Relaxed structures from a DFT study of interstitial N at the coincidence interface of NiAl(110) with Si-terminated 3C-SiC(111)

They can include metastable forms and reference structures, such as a clean host or a free molecule. Learned potentials proposed many of the starting structures, and made any amorphous part.

A periodic cell (Al60C56NNi60Si56), relaxed in r2SCAN with the first 48 atoms held:
233
Lattice="0 8.0993 0 -14.3177 0 0 -0.8607 0.5559 22.5271" pbc="T T T"
Ni -14.124 4.299 0.047
Ni -2.781 4.528 0.047
Al -9.763 6.338 0.011
Al -7.002 6.496 0.005
Ni -11.021 0.296 0.065
Ni -5.818 0.423 0.099
Ni -11.247 4.211 0.06
Ni -5.642 4.622 0.052
Ni -8.423 0.362 0.175
Si -0.983 2.911 19.941
Si -4.018 3.498 19.939
Si -2.995 0.574 19.981
Si -6.059 1.154 20.046
Si -12.248 2.318 19.992
Si -7.07 4.089 19.998
Si -10.185 4.643 19.998
Si -13.252 5.197 19.985
Si -1.98 5.768 19.963
Si -5.034 6.35 19.972
Si -8.126 6.944 19.963
Si -11.228 7.547 19.997
Si -14.271 8.115 19.969
Si -9.154 1.729 20.083
C -5.705 2.917 20.533
C -12.92 6.954 20.512
C -13.958 1.771 20.632
C -2.678 2.324 20.575
C -11.867 4.051 20.627
C -14.94 4.632 20.563
C -3.672 5.217 20.558
C -6.752 5.821 20.614
C -9.829 6.373 20.64
C -1.64 7.537 20.566
C -7.776 0.564 20.729
C -10.888 1.192 20.685
C -8.787 3.513 20.653
C -4.682 8.102 20.661
Ni -14.864 0.825 22.399
Ni -3.714 1.017 22.411
Al -13.605 2.851 22.443
Al -10.721 2.905 22.385
Al -2.242 3.004 22.447
Ni -9.293 4.966 22.406
Al -13.447 6.874 22.447
Al -7.948 3.015 22.503
Al -5.167 3.062 22.468
Al -2.092 6.977 22.46
Al -5.022 7.127 22.519
Al -1.273 0.408 1.843
Al -12.695 0.367 1.912
Al -4.174 0.458 1.938
Ni -14.18 2.404 1.925
Ni -5.64 2.488 1.932
Ni -2.774 2.462 1.885
Ni -11.241 6.435 1.934
Ni -14.101 6.453 1.864
Ni -2.692 6.502 1.937
Ni -11.27 2.361 1.963
Ni -8.465 2.427 1.957
Al -12.699 4.418 1.972
Al -9.835 4.428 1.981
Al -7.038 4.482 1.993
Al -4.177 4.503 1.989
Al -1.279 4.464 1.951
Ni -8.415 6.5 2.03
Ni -5.593 6.539 2.019
Al -9.842 0.395 2.083
Al -7.027 0.449 2.102
Ni -14.169 0.492 3.909
Ni -2.696 0.468 3.904
Al -1.301 2.489 3.937
Ni -5.546 0.446 4.017
Ni -11.31 0.482 4.01
Al -12.725 2.486 3.959
Al -9.843 2.498 4.012
Al -6.994 2.51 4.033
Al -4.164 2.499 3.982
Ni -14.159 4.508 3.958
Ni -11.292 4.505 3.983
Ni -8.437 4.536 3.998
Ni -2.7 4.522 3.967
Ni -5.57 4.556 4.004
Al -12.73 6.544 3.976
Al -9.88 6.534 4.032
Al -7.005 6.547 4.045
Al -4.104 6.558 3.993
Al -1.248 6.556 3.953
Ni -8.431 0.465 4.081
Ni -14.169 2.564 5.937
Al -12.76 0.529 5.987
Al -9.864 0.53 6.03
Al -6.963 0.531 6.029
Al -4.09 0.531 6.001
Al -1.285 0.535 5.97
Ni -11.274 2.545 5.988
Ni -2.716 2.576 5.98
Al -12.73 4.597 5.995
Al -9.869 4.576 6.029
Al -7.01 4.562 6.019
Al -4.118 4.573 5.996
Al -1.266 4.587 5.982
Ni -14.176 6.613 6.04
Ni -11.321 6.63 6.047
Ni -8.443 6.613 6.05
Ni -5.531 6.598 6.018
Ni -2.668 6.598 6.03
Ni -8.414 2.531 6.07
Ni -5.553 2.556 6.101
Al -12.683 2.612 7.908
Al -1.273 2.616 7.949
Ni -5.515 0.476 7.999
Ni -14.2 0.631 8.01
Ni -11.287 0.595 7.986
Ni -8.38 0.558 8.018
Ni -14.18 4.624 8.024
Ni -2.697 4.6 8.02
Ni -5.555 4.667 7.969
Al -6.982 6.632 8.022
Ni -2.682 0.607 8.092
Al -9.84 2.609 8.077
Al -4.168 2.582 8.101
Ni -8.431 4.622 8.057
Ni -11.317 4.657 8.057
Al -4.062 6.639 8.05
Al -12.766 6.689 8.077
Al -9.872 6.655 8.059
Al -1.252 6.662 8.092
Al -6.958 2.588 8.153
Ni -13.842 2.714 9.883
Al -12.685 0.619 9.999
Al -9.832 0.596 10.024
Al -6.962 0.56 10.038
Ni -11.368 2.63 10.016
Al -1.287 4.519 10.027
Al -9.874 4.696 10.049
Al -7.019 4.675 10.007
Al -4.228 4.68 10.015
Al -12.712 4.802 10.037
Ni -5.514 6.627 10.014
Ni -8.377 6.715 10.02
Al -4.178 0.522 10.09
Al -1.276 0.818 10.065
Ni -11.279 6.82 10.086
Ni -8.469 2.546 10.182
Ni -2.579 6.562 10.162
Ni -14.223 6.909 10.239
Ni -3.161 2.655 10.268
Ni -5.754 2.625 10.75
N -1.232 2.678 10.812
Si -12.233 2.27 12.334
Si -5.141 6.297 12.328
Si -8.194 6.846 12.342
Si -9.157 1.687 12.407
Si -4.042 3.353 12.439
Si -2.068 5.756 12.377
Si -11.228 7.407 12.38
Si -14.295 7.966 12.422
Si -3.055 0.485 12.483
Si -6.115 1.067 12.505
Si -1.021 2.783 12.538
Si -7.154 3.937 12.482
Si -10.211 4.567 12.49
Si -13.29 5.163 12.461
C -10.878 1.087 13.015
C -13.935 1.65 13.033
C -0.69 4.562 13.035
C -3.759 5.136 13.014
C -6.812 5.709 13.04
C -7.822 0.494 13.061
C -2.707 2.22 13.143
C -5.761 2.815 13.098
C -8.844 3.4 13.117
C -11.917 3.989 13.077
C -9.86 6.307 13.102
C -12.917 6.879 13.113
C -1.68 7.452 13.102
C -4.757 8.009 13.08
Si -10.876 1.106 14.932
Si -13.933 1.672 14.941
Si -0.663 4.585 14.944
Si -3.735 5.155 14.927
Si -6.798 5.732 14.941
Si -7.816 0.52 14.96
Si -2.71 2.252 15.005
Si -5.767 2.836 14.999
Si -8.837 3.416 14.999
Si -11.904 3.999 14.967
Si -9.853 6.321 14.971
Si -12.913 6.892 14.979
Si -1.673 7.466 14.976
Si -4.748 8.035 14.97
C -12.568 0.54 15.582
C -1.324 1.112 15.58
C -4.412 1.679 15.603
C -7.467 2.262 15.61
C -10.538 2.843 15.6
C -13.609 3.425 15.56
C -2.362 4.015 15.559
C -5.427 4.59 15.571
C -8.487 5.168 15.595
C -11.548 5.743 15.598
C -14.619 6.32 15.581
C -3.378 6.892 15.572
C -6.449 7.473 15.579
C -9.511 8.069 15.591
Si -2.348 4.039 17.445
Si -12.572 0.559 17.471
Si -1.325 1.134 17.46
Si -4.402 1.706 17.489
Si -7.458 2.285 17.513
Si -10.527 2.865 17.499
Si -13.601 3.451 17.454
Si -5.413 4.609 17.464
Si -8.478 5.181 17.478
Si -11.547 5.758 17.483
Si -14.611 6.34 17.47
Si -3.366 6.918 17.463
Si -6.435 7.499 17.472
Si -9.506 8.089 17.484
C -3.027 0.564 18.086
C -6.098 1.127 18.132
C -12.237 2.301 18.104
C -0.985 2.882 18.059
C -4.04 3.462 18.054
C -7.111 4.042 18.1
C -10.173 4.612 18.108
C -13.242 5.183 18.081
C -1.995 5.777 18.068
C -5.067 6.359 18.082
C -8.137 6.936 18.092
C -11.195 7.514 18.106
C -14.275 8.099 18.078
C -9.16 1.72 18.16

A periodic cell (Al60C56NNi60Si56), relaxed in r2SCAN with the first 48 atoms held:
233
Lattice="0 8.0993 0 -14.3177 0 0 -0.8607 0.5559 22.5271" pbc="T T T"
Ni -14.124 4.299 0.047
Ni -2.781 4.528 0.047
Al -9.763 6.338 0.011
Al -7.002 6.496 0.005
Ni -11.021 0.296 0.065
Ni -5.818 0.423 0.099
Ni -11.247 4.211 0.06
Ni -5.642 4.622 0.052
Ni -8.423 0.362 0.175
Si -0.983 2.911 19.941
Si -4.018 3.498 19.939
Si -2.995 0.574 19.981
Si -6.059 1.154 20.046
Si -12.248 2.318 19.992
Si -7.07 4.089 19.998
Si -10.185 4.643 19.998
Si -13.252 5.197 19.985
Si -1.98 5.768 19.963
Si -5.034 6.35 19.972
Si -8.126 6.944 19.963
Si -11.228 7.547 19.997
Si -14.271 8.115 19.969
Si -9.154 1.729 20.083
C -5.705 2.917 20.533
C -12.92 6.954 20.512
C -13.958 1.771 20.632
C -2.678 2.324 20.575
C -11.867 4.051 20.627
C -14.94 4.632 20.563
C -3.672 5.217 20.558
C -6.752 5.821 20.614
C -9.829 6.373 20.64
C -1.64 7.537 20.566
C -7.776 0.564 20.729
C -10.888 1.192 20.685
C -8.787 3.513 20.653
C -4.682 8.102 20.661
Ni -14.864 0.825 22.399
Ni -3.714 1.017 22.411
Al -13.605 2.851 22.443
Al -10.721 2.905 22.385
Al -2.242 3.004 22.447
Ni -9.293 4.966 22.406
Al -13.447 6.874 22.447
Al -7.948 3.015 22.503
Al -5.167 3.062 22.468
Al -2.092 6.977 22.46
Al -5.022 7.127 22.519
Al -1.283 0.35 1.835
Al -12.687 0.299 1.899
Al -4.176 0.393 1.942
Ni -14.181 2.34 1.921
Ni -5.642 2.418 1.939
Ni -2.78 2.402 1.882
Ni -14.106 6.394 1.86
Ni -11.239 6.356 1.921
Ni -2.698 6.44 1.933
Ni -11.264 2.296 1.971
Ni -8.461 2.348 1.98
Al -12.7 4.339 1.978
Al -9.832 4.35 1.986
Al -7.041 4.408 1.989
Al -4.179 4.429 1.985
Al -1.283 4.39 1.952
Ni -8.412 6.421 2.019
Ni -5.591 6.475 2.021
Al -9.839 0.307 2.086
Al -7.03 0.363 2.106
Ni -14.169 0.317 3.865
Ni -2.701 0.286 3.899
Al -1.306 2.315 3.945
Al -1.249 6.384 3.931
Ni -11.315 0.307 3.994
Ni -5.557 0.287 4.023
Al -12.739 2.314 3.97
Al -9.857 2.325 4.038
Al -6.999 2.336 4.046
Al -4.147 2.327 3.991
Ni -14.162 4.336 3.962
Ni -11.292 4.328 4.001
Ni -8.43 4.349 4.006
Ni -5.581 4.367 3.986
Ni -2.711 4.363 3.969
Al -12.727 6.37 3.958
Al -9.872 6.36 4.026
Al -7.005 6.369 4.047
Al -4.127 6.383 3.987
Ni -8.429 0.298 4.095
Al -1.263 0.26 5.931
Al -12.777 0.269 5.957
Al -9.89 0.27 6.023
Al -4.096 0.259 5.985
Ni -14.189 2.296 5.992
Ni -11.326 2.326 6.034
Ni -2.699 2.288 6.049
Al -12.744 4.318 5.995
Al -9.857 4.317 6.042
Al -6.993 4.296 6.044
Al -4.147 4.292 5.987
Al -1.276 4.299 5.953
Ni -14.179 6.313 5.988
Ni -11.324 6.349 6.024
Ni -5.548 6.333 6.027
Ni -2.678 6.309 5.984
Al -6.968 0.262 6.057
Ni -8.424 2.265 6.091
Ni -5.54 2.255 6.079
Ni -8.426 6.356 6.058
Ni -11.356 0.267 7.928
Ni -2.688 4.302 7.948
Ni -8.435 0.233 8.021
Ni -14.184 0.251 8.009
Al -12.783 2.259 8.034
Ni -14.227 4.244 7.984
Ni -11.341 4.291 8.048
Al -12.787 6.305 8.015
Al -9.858 6.296 8.04
Al -4.085 6.281 8.005
Al -1.231 6.292 8.034
Ni -2.646 8.24 7.955
Ni -5.486 8.292 8.033
Al -6.959 2.234 8.122
Al -4.079 2.22 8.124
Al -1.321 2.228 8.076
Al -9.913 2.255 8.076
Ni -8.413 4.25 8.098
Ni -5.523 4.252 8.061
Al -6.959 6.289 8.054
Ni -11.355 6.106 9.906
Al -12.826 4.235 10.006
Al -4.094 4.239 10.003
Al -1.338 4.226 9.999
Ni -2.609 6.218 10.035
Ni -5.413 6.29 10.015
Al -12.809 8.312 9.995
Al -9.798 8.294 10.001
Al -6.939 8.279 10.049
Al -4.041 8.278 10.03
Al -1.295 8.301 10.041
Ni -8.528 2.165 10.081
Ni -14.285 2.275 10.116
Ni -11.486 2.292 10.09
Al -9.855 4.239 10.053
Al -6.962 4.269 10.056
Ni -8.323 6.356 10.057
Ni -5.516 2.112 10.195
Ni -14.173 6.251 10.219
Ni -2.737 2.213 10.846
N -11.296 7.705 10.904
Si -2.063 5.792 12.32
Si -5.134 6.343 12.328
Si -6.093 1.178 12.412
Si -9.143 1.776 12.381
Si -12.204 2.341 12.364
Si -0.948 2.867 12.393
Si -13.306 5.263 12.414
Si -8.171 6.913 12.379
Si -14.279 8.049 12.445
Si -3.039 0.545 12.493
Si -4.099 3.438 12.484
Si -7.154 4.06 12.495
Si -10.221 4.67 12.485
Si -11.226 7.557 12.605
C -7.801 0.579 13.04
C -13.912 1.716 13.032
C -0.682 4.632 13.019
C -3.745 5.204 13.025
C -4.749 8.082 13.044
C -10.848 1.208 13.105
C -2.682 2.308 13.056
C -5.784 2.893 13.115
C -8.851 3.497 13.113
C -11.933 4.082 13.062
C -6.8 5.803 13.093
C -9.863 6.397 13.122
C -12.917 6.953 13.138
C -1.67 7.502 13.062
Si -7.803 0.584 14.947
Si -13.931 1.733 14.943
Si -0.662 4.628 14.926
Si -3.729 5.207 14.928
Si -4.744 8.091 14.944
Si -10.86 1.193 14.984
Si -2.692 2.312 14.962
Si -5.773 2.892 14.994
Si -8.836 3.483 14.994
Si -11.908 4.064 14.962
Si -6.786 5.8 14.964
Si -9.841 6.379 14.996
Si -12.922 6.944 15.004
Si -1.669 7.51 14.955
C -2.355 4.058 15.547
C -12.565 0.596 15.591
C -1.323 1.16 15.554
C -4.394 1.733 15.574
C -7.471 2.319 15.611
C -10.536 2.921 15.62
C -13.608 3.478 15.558
C -5.419 4.642 15.58
C -8.48 5.226 15.607
C -11.546 5.798 15.605
C -14.623 6.363 15.578
C -3.372 6.945 15.559
C -6.437 7.538 15.584
C -9.499 8.128 15.603
Si -1.327 1.163 17.449
Si -2.346 4.063 17.439
Si -12.573 0.591 17.477
Si -4.391 1.736 17.473
Si -7.457 2.317 17.511
Si -10.525 2.906 17.51
Si -13.6 3.482 17.454
Si -5.408 4.64 17.465
Si -8.473 5.214 17.486
Si -11.545 5.79 17.49
Si -14.615 6.366 17.469
Si -3.363 6.948 17.455
Si -6.427 7.537 17.472
Si -9.498 8.123 17.491
C -3.023 0.589 18.081
C -6.091 1.159 18.127
C -12.236 2.33 18.107
C -0.983 2.905 18.055
C -4.036 3.485 18.051
C -7.107 4.069 18.102
C -10.171 4.645 18.117
C -13.243 5.21 18.08
C -1.995 5.799 18.064
C -5.062 6.387 18.082
C -8.13 6.966 18.096
C -11.193 7.543 18.107
C -14.277 8.124 18.074
C -9.158 1.75 18.165

A periodic cell (Al60C56NNi60Si56), relaxed in r2SCAN with the first 48 atoms held:
233
Lattice="0 8.0993 0 -14.3177 0 0 -0.8607 0.5559 22.5271" pbc="T T T"
Ni -14.124 4.299 0.047
Ni -2.781 4.528 0.047
Al -9.763 6.338 0.011
Al -7.002 6.496 0.005
Ni -11.021 0.296 0.065
Ni -5.818 0.423 0.099
Ni -11.247 4.211 0.06
Ni -5.642 4.622 0.052
Ni -8.423 0.362 0.175
Si -0.983 2.911 19.941
Si -4.018 3.498 19.939
Si -2.995 0.574 19.981
Si -6.059 1.154 20.046
Si -12.248 2.318 19.992
Si -7.07 4.089 19.998
Si -10.185 4.643 19.998
Si -13.252 5.197 19.985
Si -1.98 5.768 19.963
Si -5.034 6.35 19.972
Si -8.126 6.944 19.963
Si -11.228 7.547 19.997
Si -14.271 8.115 19.969
Si -9.154 1.729 20.083
C -5.705 2.917 20.533
C -12.92 6.954 20.512
C -13.958 1.771 20.632
C -2.678 2.324 20.575
C -11.867 4.051 20.627
C -14.94 4.632 20.563
C -3.672 5.217 20.558
C -6.752 5.821 20.614
C -9.829 6.373 20.64
C -1.64 7.537 20.566
C -7.776 0.564 20.729
C -10.888 1.192 20.685
C -8.787 3.513 20.653
C -4.682 8.102 20.661
Ni -14.864 0.825 22.399
Ni -3.714 1.017 22.411
Al -13.605 2.851 22.443
Al -10.721 2.905 22.385
Al -2.242 3.004 22.447
Ni -9.293 4.966 22.406
Al -13.447 6.874 22.447
Al -7.948 3.015 22.503
Al -5.167 3.062 22.468
Al -2.092 6.977 22.46
Al -5.022 7.127 22.519
Al -1.278 0.38 1.841
Al -12.693 0.335 1.904
Al -4.177 0.427 1.944
Ni -14.181 2.374 1.927
Ni -2.777 2.432 1.887
Ni -5.64 2.46 1.936
Ni -14.104 6.425 1.858
Ni -11.238 6.401 1.928
Ni -2.696 6.471 1.937
Ni -11.267 2.331 1.964
Ni -8.462 2.39 1.967
Al -12.7 4.382 1.973
Al -9.831 4.393 1.981
Al -7.041 4.449 1.991
Al -1.28 4.429 1.952
Al -4.177 4.469 1.987
Ni -8.412 6.465 2.029
Ni -5.594 6.509 2.026
Al -9.837 0.355 2.085
Al -7.025 0.409 2.108
Ni -14.169 0.408 3.889
Ni -2.7 0.378 3.908
Al -1.301 2.407 3.943
Al -1.247 6.475 3.941
Ni -11.312 0.405 3.995
Ni -5.553 0.371 4.037
Al -12.734 2.406 3.965
Al -9.851 2.417 4.022
Al -6.999 2.426 4.038
Al -4.151 2.417 3.99
Ni -14.157 4.428 3.963
Ni -11.287 4.418 3.975
Ni -8.434 4.448 4.004
Ni -2.708 4.446 3.965
Ni -5.578 4.459 3.988
Al -12.718 6.461 3.96
Al -9.878 6.452 4.032
Al -4.121 6.476 3.995
Ni -8.427 0.386 4.096
Al -7.004 6.462 4.059
Al -12.757 0.407 5.962
Al -9.891 0.405 6.024
Al -4.091 0.413 6.015
Al -1.273 0.407 5.955
Ni -14.182 2.446 5.981
Ni -11.304 2.429 6.009
Ni -2.692 2.454 6.017
Al -7.005 4.441 6.038
Al -4.134 4.445 5.996
Al -12.719 4.462 5.979
Al -9.866 4.453 6.028
Al -1.267 4.461 5.961
Ni -14.152 6.469 5.995
Ni -5.539 6.473 6.042
Ni -2.675 6.471 5.994
Al -6.96 0.403 6.065
Ni -8.425 2.399 6.075
Ni -5.547 2.414 6.069
Ni -11.321 6.497 6.051
Ni -8.447 6.493 6.063
Ni -8.45 0.394 8
Ni -14.152 0.46 7.959
Ni -11.332 0.455 7.988
Al -1.279 2.444 8.05
Al -12.756 2.461 7.989
Ni -14.167 4.459 7.958
Ni -11.329 4.464 8.037
Ni -5.548 4.464 8.029
Ni -2.673 4.479 7.969
Al -6.987 6.48 8.05
Al -4.071 6.5 8.016
Al -1.209 6.498 8.036
Ni -5.49 0.386 8.084
Ni -2.644 0.402 8.065
Al -9.884 2.448 8.069
Al -6.992 2.422 8.107
Al -4.103 2.427 8.094
Ni -8.443 4.46 8.082
Al -12.749 6.508 8.081
Al -9.903 6.489 8.078
Al -4.109 4.614 9.944
Al -1.161 0.35 10.024
Al -12.723 0.435 9.992
Al -9.892 0.424 10.031
Ni -11.459 2.45 10.03
Ni -14.151 2.484 10.034
Al -12.728 4.513 10.001
Al -9.9 4.488 10.041
Al -7.029 4.498 10.047
Al -1.19 4.491 10.004
Ni -5.493 6.496 10.015
Ni -8.429 6.554 10.046
Al -7.04 0.337 10.054
Al -4.046 0.374 10.082
Ni -8.527 2.349 10.113
Ni -2.544 6.399 10.065
Ni -5.745 2.254 10.226
Ni -11.303 6.621 10.155
Ni -2.349 2.368 10.306
Ni -14.049 6.531 10.327
N -4.101 3.082 10.888
Si -12.225 2.287 12.319
Si -5.143 6.322 12.34
Si -6.106 1.165 12.45
Si -9.15 1.724 12.384
Si -1.018 2.823 12.368
Si -13.318 5.22 12.432
Si -2.08 5.769 12.359
Si -8.179 6.877 12.375
Si -11.218 7.43 12.409
Si -14.279 7.987 12.434
Si -3.022 0.547 12.481
Si -7.139 4.006 12.502
Si -10.214 4.612 12.486
Si -4.083 3.37 12.58
C -7.808 0.541 13.043
C -10.869 1.115 13.009
C -13.938 1.68 12.992
C -11.935 4.027 13.042
C -0.695 4.592 13.015
C -3.759 5.164 13.037
C -4.75 8.065 13.043
C -2.687 2.267 13.148
C -8.847 3.441 13.106
C -6.808 5.766 13.086
C -9.853 6.338 13.117
C -12.907 6.91 13.126
C -1.676 7.477 13.075
C -5.788 2.865 13.17
Si -10.872 1.131 14.929
Si -13.94 1.702 14.919
Si -11.914 4.026 14.948
Si -0.668 4.599 14.925
Si -3.733 5.188 14.94
Si -7.809 0.554 14.952
Si -2.686 2.28 15.005
Si -5.784 2.866 15.029
Si -8.839 3.444 14.992
Si -6.793 5.77 14.964
Si -9.85 6.345 14.984
Si -12.912 6.914 14.988
Si -1.67 7.489 14.962
Si -4.744 8.074 14.951
C -13.612 3.447 15.548
C -12.569 0.567 15.572
C -1.315 1.13 15.578
C -4.402 1.709 15.603
C -7.481 2.287 15.628
C -10.544 2.87 15.588
C -2.357 4.041 15.565
C -5.426 4.623 15.594
C -8.486 5.192 15.603
C -11.548 5.762 15.598
C -14.62 6.337 15.572
C -3.376 6.926 15.567
C -6.442 7.511 15.582
C -9.507 8.095 15.59
Si -13.602 3.464 17.447
Si -2.346 4.053 17.446
Si -12.573 0.574 17.465
Si -1.32 1.145 17.458
Si -4.396 1.721 17.487
Si -7.464 2.299 17.52
Si -10.53 2.88 17.494
Si -5.411 4.628 17.473
Si -8.477 5.194 17.482
Si -11.548 5.769 17.482
Si -14.613 6.351 17.464
Si -3.364 6.937 17.46
Si -6.43 7.521 17.473
Si -9.505 8.105 17.483
C -3.023 0.578 18.088
C -6.096 1.144 18.135
C -12.238 2.313 18.102
C -0.983 2.893 18.059
C -4.038 3.475 18.058
C -7.111 4.055 18.106
C -10.174 4.623 18.11
C -13.244 5.193 18.079
C -1.995 5.791 18.068
C -5.064 6.377 18.087
C -8.135 6.95 18.093
C -11.195 7.525 18.103
C -14.272 8.108 18.077
C -9.165 1.733 18.164

A periodic cell (Al60C56NNi60Si56), relaxed in r2SCAN with the first 48 atoms held:
233
Lattice="0 8.0993 0 -14.3177 0 0 -0.8607 0.5559 22.5271" pbc="T T T"
Ni -14.124 4.299 0.047
Ni -2.781 4.528 0.047
Al -9.763 6.338 0.011
Al -7.002 6.496 0.005
Ni -11.021 0.296 0.065
Ni -5.818 0.423 0.099
Ni -11.247 4.211 0.06
Ni -5.642 4.622 0.052
Ni -8.423 0.362 0.175
Si -0.983 2.911 19.941
Si -4.018 3.498 19.939
Si -2.995 0.574 19.981
Si -6.059 1.154 20.046
Si -12.248 2.318 19.992
Si -7.07 4.089 19.998
Si -10.185 4.643 19.998
Si -13.252 5.197 19.985
Si -1.98 5.768 19.963
Si -5.034 6.35 19.972
Si -8.126 6.944 19.963
Si -11.228 7.547 19.997
Si -14.271 8.115 19.969
Si -9.154 1.729 20.083
C -5.705 2.917 20.533
C -12.92 6.954 20.512
C -13.958 1.771 20.632
C -2.678 2.324 20.575
C -11.867 4.051 20.627
C -14.94 4.632 20.563
C -3.672 5.217 20.558
C -6.752 5.821 20.614
C -9.829 6.373 20.64
C -1.64 7.537 20.566
C -7.776 0.564 20.729
C -10.888 1.192 20.685
C -8.787 3.513 20.653
C -4.682 8.102 20.661
Ni -14.864 0.825 22.399
Ni -3.714 1.017 22.411
Al -13.605 2.851 22.443
Al -10.721 2.905 22.385
Al -2.242 3.004 22.447
Ni -9.293 4.966 22.406
Al -13.447 6.874 22.447
Al -7.948 3.015 22.503
Al -5.167 3.062 22.468
Al -2.092 6.977 22.46
Al -5.022 7.127 22.519
Al -1.285 0.36 1.833
Al -12.689 0.31 1.898
Al -4.182 0.406 1.939
Ni -14.182 2.346 1.921
Ni -5.646 2.434 1.938
Ni -2.781 2.412 1.884
Ni -14.107 6.402 1.862
Ni -11.239 6.377 1.926
Ni -2.699 6.452 1.931
Ni -11.269 2.31 1.969
Ni -8.466 2.365 1.975
Al -12.704 4.354 1.98
Al -9.838 4.367 1.986
Al -7.046 4.423 1.99
Al -4.18 4.443 1.989
Al -1.283 4.401 1.96
Ni -8.418 6.435 2.024
Ni -5.598 6.486 2.021
Al -9.841 0.325 2.086
Al -7.036 0.379 2.104
Ni -14.169 0.336 3.857
Ni -2.709 0.317 3.888
Al -1.31 2.35 3.946
Al -1.254 6.411 3.932
Ni -11.314 0.344 3.992
Ni -5.572 0.317 4.015
Al -12.742 2.345 3.969
Al -9.865 2.356 4.037
Al -7.005 2.368 4.043
Al -4.157 2.36 3.99
Ni -14.159 4.368 3.986
Ni -11.297 4.354 3.994
Ni -8.444 4.378 4.006
Ni -5.591 4.403 3.987
Ni -2.714 4.395 3.982
Al -12.719 6.399 3.966
Al -9.882 6.389 4.037
Al -4.137 6.415 3.985
Ni -8.44 0.331 4.099
Al -7.021 6.401 4.052
Al -1.281 0.318 5.9
Al -12.762 0.318 5.954
Al -9.899 0.312 6.038
Al -4.117 0.308 5.969
Ni -11.332 2.34 6.029
Ni -14.187 2.367 5.981
Al -7.012 4.344 6.045
Al -4.162 4.341 5.99
Al -12.737 4.373 6.016
Al -9.876 4.363 6.048
Al -1.273 4.359 5.976
Ni -14.166 6.386 5.982
Ni -5.569 6.375 6.028
Ni -2.695 6.359 5.98
Al -6.981 0.309 6.056
Ni -8.432 2.311 6.079
Ni -5.556 2.309 6.082
Ni -2.715 2.347 6.05
Ni -11.321 6.394 6.06
Ni -8.451 6.402 6.074
Ni -2.677 0.206 7.924
Ni -14.21 0.322 7.88
Ni -2.712 4.353 7.949
Ni -5.495 0.245 8.022
Ni -11.351 0.344 8.001
Ni -8.439 0.298 8.026
Al -12.812 2.329 8.034
Ni -14.203 4.356 8.042
Al -4.109 6.334 8.007
Al -1.256 6.355 8.01
Al -9.898 2.33 8.063
Al -6.975 2.297 8.123
Al -4.097 2.277 8.135
Al -1.312 2.31 8.055
Ni -11.343 4.336 8.075
Ni -8.439 4.326 8.096
Ni -5.55 4.313 8.061
Al -12.746 6.381 8.06
Al -9.892 6.371 8.095
Al -6.987 6.352 8.059
Al -12.659 0.293 9.975
Al -9.867 0.287 10.04
Al -6.97 0.252 10.043
Al -1.46 0.313 9.959
Ni -11.449 2.34 10.031
Al -12.766 4.328 10.048
Al -4.127 4.288 10.008
Al -1.357 4.273 10.011
Ni -2.656 6.25 10.027
Ni -5.462 6.336 10.02
Al -4.111 8.325 10.04
Ni -8.538 2.227 10.082
Ni -14.316 2.357 10.149
Al -7.001 4.342 10.055
Al -9.88 4.352 10.053
Ni -14.171 6.231 10.077
Ni -8.37 6.447 10.071
Ni -5.547 2.178 10.222
Ni -11.264 6.456 10.188
Ni -2.814 2.267 10.865
N -14.221 8.064 10.873
Si -12.19 2.313 12.335
Si -2.058 5.802 12.334
Si -5.13 6.342 12.331
Si -6.086 1.173 12.418
Si -9.136 1.743 12.369
Si -0.941 2.877 12.402
Si -13.288 5.238 12.43
Si -8.163 6.895 12.381
Si -11.206 7.447 12.424
Si -3.028 0.554 12.499
Si -4.101 3.448 12.495
Si -7.15 4.04 12.496
Si -10.206 4.643 12.489
Si -14.262 8.081 12.584
C -7.791 0.561 13.037
C -10.847 1.132 13.02
C -0.676 4.636 13.026
C -3.741 5.21 13.033
C -4.739 8.081 13.043
C -13.902 1.738 13.071
C -2.678 2.317 13.058
C -5.779 2.887 13.122
C -8.844 3.462 13.107
C -11.915 4.052 13.065
C -6.792 5.786 13.091
C -9.839 6.361 13.128
C -12.906 6.935 13.131
C -1.662 7.509 13.084
Si -7.798 0.57 14.944
Si -10.859 1.148 14.936
Si -0.655 4.629 14.932
Si -3.725 5.206 14.935
Si -4.739 8.086 14.946
Si -13.922 1.745 14.962
Si -2.688 2.312 14.965
Si -5.769 2.884 15
Si -8.832 3.462 14.989
Si -11.898 4.046 14.962
Si -6.782 5.786 14.964
Si -9.837 6.363 14.991
Si -12.897 6.929 14.995
Si -1.672 7.505 14.97
C -2.35 4.057 15.55
C -12.558 0.585 15.583
C -1.32 1.16 15.56
C -4.389 1.728 15.576
C -7.466 2.305 15.612
C -10.532 2.886 15.596
C -13.601 3.482 15.573
C -5.414 4.635 15.584
C -8.476 5.207 15.604
C -11.536 5.781 15.607
C -14.613 6.362 15.577
C -3.371 6.941 15.57
C -6.433 7.527 15.582
C -9.494 8.112 15.593
Si -2.343 4.061 17.441
Si -12.566 0.585 17.472
Si -1.324 1.162 17.453
Si -4.389 1.732 17.475
Si -7.454 2.31 17.511
Si -10.523 2.89 17.497
Si -13.595 3.482 17.46
Si -5.406 4.635 17.468
Si -8.47 5.203 17.483
Si -11.54 5.781 17.489
Si -14.609 6.365 17.468
Si -3.362 6.945 17.461
Si -6.425 7.53 17.471
Si -9.496 8.115 17.485
C -3.021 0.587 18.084
C -6.088 1.153 18.127
C -12.233 2.324 18.105
C -0.98 2.905 18.057
C -4.033 3.482 18.052
C -7.105 4.062 18.103
C -10.168 4.632 18.111
C -13.239 5.208 18.084
C -1.992 5.798 18.064
C -5.061 6.382 18.084
C -8.129 6.958 18.093
C -11.189 7.536 18.106
C -14.273 8.123 18.073
C -9.156 1.742 18.162
